Relaxed structures: Im-3m Li(100) on P213 RuGe(100)

2 cells of Li(100) on 1 of RuGe(100), with [011] along [010]; the film is strained by −1.4% and −1.4% in the plane and +2.8% along its normal. The learned potential PET-MAD placed the film on the substrate, for up to three pairs of terminations. DFT then relaxed up to 6 Å on each side of the interface, with the rest of the substrate held and the rest of the film rigid, and the same atoms of each slab alone.

The interface (Ge20Li14Ru20), relaxed in r2SCAN+rVV10:
54
Lattice="4.8428 0 0 0 4.8428 0 0 0 48" pbc="T T F"
Ge 0.853 3.149 7.084
Ru 1.576 0.739 7.183
Ge 3.991 0.745 7.809
Ru 3.17 3.103 8.068
Ru 0.627 4.194 9.388
Ge 1.654 1.68 9.474
Ge 3.212 4.062 10.336
Ru 4.229 1.804 10.496
Ru 1.807 0.633 11.727
Ge 0.792 3.213 11.911
Ge 4.051 0.792 12.749
Ru 3.042 3.042 12.92
Ru 0.621 4.222 14.161
Ge 1.629 1.629 14.332
Ge 3.213 4.051 15.17
Ru 4.222 1.8 15.341
Ru 1.8 0.621 16.583
Ge 0.792 3.213 16.754
Ge 4.051 0.792 17.591
Ru 3.042 3.042 17.762
Ru 0.621 4.222 19.004
Ge 1.629 1.629 19.175
Ge 3.213 4.051 20.013
Ru 4.222 1.8 20.184
Ru 1.8 0.621 21.426
Ge 0.792 3.213 21.597
Ge 4.051 0.792 22.434
Ru 3.042 3.042 22.605
Ru 0.621 4.222 23.847
Ge 1.629 1.629 24.018
Ge 3.214 4.061 24.865
Ru 4.219 1.797 25.018
Ru 1.802 0.646 26.259
Ge 0.793 3.213 26.384
Ge 4.06 0.794 27.305
Ru 3.036 3.089 27.403
Ru 0.689 4.157 28.617
Ge 1.641 1.6 28.867
Ru 4.086 1.787 29.72
Ge 3.26 4.193 29.752
Li 0.798 0.264 31.011
Li 1.706 2.73 31.047
Li 4.286 3.03 32.087
Li 3.054 0.66 32.163
Li 0.305 0.849 33.933
Li 2.232 3.283 34.011
Li 2.461 0.868 35.828
Li 0.039 3.289 35.828
Li 0.036 0.87 37.557
Li 2.458 3.292 37.557
Li 2.457 0.875 39.294
Li 0.035 3.297 39.294
Li 0.032 0.877 41.19
Li 2.453 3.299 41.19

The strained slab of Im-3m Li(100) alone (Li14), relaxed in r2SCAN+rVV10:
14
Lattice="4.8428 0 0 0 4.8428 0 0 0 24" pbc="T T F"
Li 0.034 0.87 6.491
Li 2.456 3.291 6.491
Li 2.457 0.868 8.363
Li 0.035 3.289 8.363
Li 0.037 0.866 10.172
Li 2.458 3.287 10.172
Li 2.459 0.864 12
Li 0.038 3.286 12
Li 0.035 0.867 13.73
Li 2.456 3.289 13.73
Li 2.455 0.872 15.467
Li 0.034 3.293 15.467
Li 0.03 0.874 17.363
Li 2.452 3.296 17.363
